Relaxed structures: I4/mmm MoSi2(001) on P63/mmc Mg(0001)

10 cells of MoSi2(001) on 12 of Mg(0001), with [100] along [11-20]; the film is strained by +2.1% and −1.8% in the plane and +0.3% along its normal. The learned potential PET-MAD placed the film on the substrate, for up to three pairs of terminations. DFT then relaxed up to 6 Å on each side of the interface, with the rest of the substrate held and the rest of the film rigid, and the same atoms of each slab alone.

The interface (60 Mg, 30 Mo and 60 Si atoms), relaxed in r2SCAN+rVV10:
150
Lattice="-6.2835 0 0 0 -16.3251 0 0 0 35.84" pbc="T T F"
Mg -4.713 -15.418 6.574
Mg -1.571 -15.418 6.574
Mg -3.142 -12.697 6.574
Mg 0 -12.697 6.574
Mg -4.713 -9.976 6.574
Mg -1.571 -9.976 6.574
Mg -3.142 -7.255 6.574
Mg 0 -7.255 6.574
Mg -4.713 -4.534 6.574
Mg -1.571 -4.534 6.574
Mg -3.142 -1.814 6.574
Mg 0 -1.814 6.574
Mg -6.282 -14.512 9.19
Mg -3.14 -14.512 9.19
Mg -4.711 -11.791 9.19
Mg -1.57 -11.791 9.19
Mg -6.282 -9.07 9.19
Mg -3.14 -9.07 9.19
Mg -4.711 -6.35 9.19
Mg -1.57 -6.35 9.19
Mg -6.282 -3.629 9.19
Mg -3.14 -3.629 9.19
Mg -4.711 -0.908 9.19
Mg -1.57 -0.908 9.19
Mg -4.713 -15.418 11.787
Mg -1.571 -15.418 11.787
Mg -3.142 -12.697 11.787
Mg 0 -12.697 11.787
Mg -4.713 -9.976 11.787
Mg -1.571 -9.976 11.787
Mg -3.142 -7.256 11.787
Mg 0 -7.256 11.787
Mg -4.713 -4.535 11.787
Mg -1.571 -4.535 11.787
Mg -3.142 -1.814 11.787
Mg 0 -1.814 11.787
Mg -4.71 -6.398 14.294
Mg -1.568 -6.398 14.294
Mg -6.28 -3.581 14.258
Mg -3.139 -3.581 14.258
Mg -6.28 -9.094 14.356
Mg -3.138 -9.094 14.356
Mg -6.279 -14.52 14.484
Mg -3.138 -14.52 14.484
Mg -4.708 -11.812 14.51
Mg -1.567 -11.812 14.51
Mg -4.71 -0.933 14.489
Mg -1.568 -0.932 14.489
Mg -4.708 -4.578 16.579
Mg -1.566 -4.578 16.579
Mg -4.707 -9.644 16.934
Mg -1.565 -9.645 16.933
Mg -6.277 -7.095 16.962
Mg -3.135 -7.095 16.961
Mg -4.705 -15.532 17.094
Mg -1.563 -15.532 17.093
Mg -6.274 -12.533 17.327
Mg -3.133 -12.532 17.327
Mg -6.276 -2.085 17.281
Mg -3.134 -2.085 17.281
Si -4.702 -7.503 19.137
Si -1.561 -7.502 19.137
Si -4.701 -4.116 19.119
Si -1.559 -4.116 19.12
Si -4.702 -13.915 19.169
Si -1.56 -13.915 19.169
Si -4.702 -10.915 19.169
Si -1.56 -10.915 19.169
Si -4.702 -0.978 19.184
Si -1.561 -0.978 19.184
Mo -6.272 -15.637 20.44
Mo -3.131 -15.637 20.44
Mo -6.272 -9.14 20.43
Mo -3.131 -9.14 20.43
Mo -6.273 -5.856 20.412
Mo -3.131 -5.856 20.412
Mo -6.273 -12.396 20.488
Mo -3.131 -12.396 20.488
Mo -6.273 -2.566 20.459
Mo -3.131 -2.566 20.459
Si -4.702 -14.031 21.725
Si -1.56 -14.031 21.725
Si -4.702 -10.753 21.72
Si -1.56 -10.753 21.72
Si -4.701 -7.493 21.683
Si -1.56 -7.493 21.683
Si -4.702 -4.22 21.691
Si -1.56 -4.22 21.691
Si -4.701 -0.94 21.718
Si -1.56 -0.94 21.718
Si -6.271 -15.65 23.018
Si -3.13 -15.65 23.018
Si -6.271 -12.386 23.036
Si -3.13 -12.387 23.036
Si -6.271 -9.114 23.011
Si -3.13 -9.114 23.011
Si -6.271 -5.857 23.002
Si -3.13 -5.857 23.002
Si -6.271 -2.591 23.02
Si -3.13 -2.591 23.02
Mo -4.7 -14.017 24.335
Mo -1.559 -14.017 24.335
Mo -4.7 -10.752 24.335
Mo -1.559 -10.752 24.335
Mo -4.7 -7.487 24.335
Mo -1.559 -7.487 24.335
Mo -4.7 -4.222 24.335
Mo -1.559 -4.222 24.335
Mo -4.7 -0.957 24.335
Mo -1.559 -0.957 24.335
Si -6.271 -15.649 25.605
Si -3.13 -15.649 25.605
Si -6.271 -12.384 25.605
Si -3.13 -12.384 25.605
Si -6.271 -9.119 25.605
Si -3.13 -9.119 25.605
Si -6.271 -5.854 25.605
Si -3.13 -5.854 25.605
Si -6.271 -2.589 25.605
Si -3.13 -2.589 25.605
Si -4.7 -14.019 26.909
Si -1.558 -14.019 26.909
Si -4.7 -10.754 26.909
Si -1.558 -10.754 26.909
Si -4.7 -7.489 26.909
Si -1.558 -7.489 26.909
Si -4.7 -4.224 26.909
Si -1.558 -4.224 26.909
Si -4.7 -0.959 26.909
Si -1.558 -0.959 26.909
Mo -6.271 -15.653 28.163
Mo -3.13 -15.653 28.163
Mo -6.271 -12.388 28.163
Mo -3.13 -12.388 28.163
Mo -6.271 -9.123 28.163
Mo -3.13 -9.123 28.163
Mo -6.271 -5.857 28.163
Mo -3.13 -5.857 28.163
Mo -6.271 -2.592 28.163
Mo -3.13 -2.592 28.163
Si -4.697 -14.021 29.402
Si -1.556 -14.021 29.402
Si -4.697 -10.756 29.402
Si -1.556 -10.756 29.402
Si -4.697 -7.491 29.402
Si -1.556 -7.491 29.402
Si -4.697 -4.226 29.402
Si -1.556 -4.226 29.402
Si -4.697 -0.961 29.402
Si -1.556 -0.961 29.402

The strained slab of I4/mmm MoSi2(001) alone (30 Mo and 60 Si atoms), relaxed in r2SCAN+rVV10:
90
Lattice="-6.2835 0 0 0 -16.3251 0 0 0 24" pbc="T T F"
Si -4.695 -14.026 6.913
Si -1.554 -14.026 6.913
Si -4.695 -10.761 6.913
Si -1.554 -10.761 6.913
Si -4.695 -7.496 6.913
Si -1.554 -7.496 6.913
Si -4.695 -4.231 6.913
Si -1.554 -4.231 6.913
Si -4.695 -0.966 6.913
Si -1.554 -0.966 6.913
Mo -6.266 -15.659 8.118
Mo -3.125 -15.659 8.118
Mo -6.266 -12.394 8.118
Mo -3.125 -12.394 8.118
Mo -6.266 -9.129 8.118
Mo -3.125 -9.129 8.118
Mo -6.266 -5.864 8.118
Mo -3.125 -5.864 8.118
Mo -6.266 -2.599 8.118
Mo -3.125 -2.599 8.118
Si -4.696 -14.026 9.4
Si -1.554 -14.026 9.4
Si -4.696 -10.761 9.4
Si -1.554 -10.761 9.4
Si -4.696 -7.496 9.4
Si -1.554 -7.496 9.4
Si -4.696 -4.231 9.4
Si -1.554 -4.231 9.4
Si -4.696 -0.966 9.4
Si -1.554 -0.966 9.4
Si -6.267 -15.659 10.694
Si -3.126 -15.659 10.694
Si -6.267 -12.394 10.694
Si -3.126 -12.394 10.694
Si -6.267 -9.129 10.694
Si -3.126 -9.129 10.694
Si -6.267 -5.864 10.694
Si -3.126 -5.864 10.694
Si -6.267 -2.599 10.694
Si -3.126 -2.599 10.694
Mo -4.697 -14.026 12.003
Mo -1.555 -14.026 12.003
Mo -4.697 -10.761 12.003
Mo -1.555 -10.761 12.003
Mo -4.697 -7.496 12.003
Mo -1.555 -7.496 12.003
Mo -4.697 -4.231 12.003
Mo -1.555 -4.231 12.003
Mo -4.697 -0.966 12.003
Mo -1.555 -0.966 12.003
Si -6.268 -15.658 13.274
Si -3.126 -15.658 13.274
Si -6.268 -12.393 13.274
Si -3.126 -12.393 13.274
Si -6.268 -9.128 13.274
Si -3.126 -9.128 13.274
Si -6.268 -5.863 13.274
Si -3.126 -5.863 13.274
Si -6.268 -2.598 13.274
Si -3.126 -2.598 13.274
Si -4.696 -14.028 14.578
Si -1.554 -14.028 14.578
Si -4.696 -10.763 14.578
Si -1.554 -10.763 14.578
Si -4.696 -7.498 14.578
Si -1.554 -7.498 14.578
Si -4.696 -4.233 14.578
Si -1.554 -4.233 14.578
Si -4.696 -0.968 14.578
Si -1.554 -0.968 14.578
Mo -6.268 -15.662 15.831
Mo -3.126 -15.662 15.831
Mo -6.268 -12.397 15.831
Mo -3.126 -12.397 15.831
Mo -6.268 -9.132 15.831
Mo -3.126 -9.132 15.831
Mo -6.268 -5.867 15.831
Mo -3.126 -5.867 15.831
Mo -6.268 -2.602 15.831
Mo -3.126 -2.602 15.831
Si -4.694 -14.03 17.07
Si -1.552 -14.03 17.07
Si -4.694 -10.765 17.07
Si -1.552 -10.765 17.07
Si -4.694 -7.5 17.07
Si -1.552 -7.5 17.07
Si -4.694 -4.235 17.07
Si -1.552 -4.235 17.07
Si -4.694 -0.97 17.07
Si -1.552 -0.97 17.07
